Relaxed point defects in Ca6Ni16Si7 (Fm-3m)

Each is one defect in a periodic cell, named by the atoms that it adds and removes. Nearby atoms may have rearranged, and its site needn't be the most stable one. Unless it was free, the lattice is the bulk crystal's, which may come from another functional.

One interstitial H atom (Ca12HNi32Si14, net moment 4.6 μB), relaxed in r2SCAN with the lattice free:
59
Lattice="-5.8316 0 5.8316 5.8316 0 5.8316 0 11.6721 0" pbc="T T T"
Ca -0.001 0.001 2.398
Si -0.001 2.91 2.909
Si -0.001 8.764 2.909
Ca -0.001 5.837 3.372
Ni -2.027 3.813 3.803
Ni 2.025 3.813 3.803
Ni -2.027 7.861 3.803
Ni 2.025 7.861 3.803
Ni -1.418 1.409 4.411
Ni 1.416 1.409 4.411
Ni -1.418 10.265 4.411
Ni 1.416 10.265 4.411
Ca -3.432 0.001 5.828
Si -0.001 0.001 5.828
Ca 3.43 0.001 5.828
Si -2.921 2.91 5.828
Si 2.918 2.91 5.828
Ca -0.001 3.385 5.828
Ca -2.457 5.837 5.828
Ca 2.455 5.837 5.828
Ca -0.001 8.289 5.828
Si -2.921 8.764 5.828
Si 2.918 8.764 5.828
Ni -1.418 1.409 7.245
Ni 1.416 1.409 7.245
Ni -4.423 4.408 7.238
Ni 4.42 4.408 7.238
Ni -4.423 7.266 7.238
Ni 4.42 7.266 7.238
Ni -1.418 10.265 7.245
Ni 1.416 10.265 7.245
Ni -3.8 2.033 7.861
Ni 3.798 2.033 7.861
Ni -2.027 3.813 7.854
Ni 2.025 3.813 7.854
Ni -2.027 7.861 7.854
Ni 2.025 7.861 7.854
Ni -3.8 9.641 7.861
Ni 3.798 9.641 7.861
Ca -0.001 5.837 8.284
Si -2.917 0.001 8.744
Si 2.915 0.001 8.744
Si -0.001 2.91 8.748
Si -2.917 5.837 8.744
Si 2.915 5.837 8.744
Si -0.001 8.764 8.748
Ca -0.001 0.001 9.259
Ni -2.034 2.033 9.627
Ni 2.032 2.033 9.627
Ni -2.034 9.641 9.627
Ni 2.032 9.641 9.627
Ni -1.411 4.408 10.25
Ni 1.409 4.408 10.25
Ni -1.411 7.266 10.25
Ni 1.409 7.266 10.25
H -0.001 0.001 11.66
Ca -0.001 2.396 11.66
Si -0.001 5.837 11.66
Ca -0.001 9.278 11.66
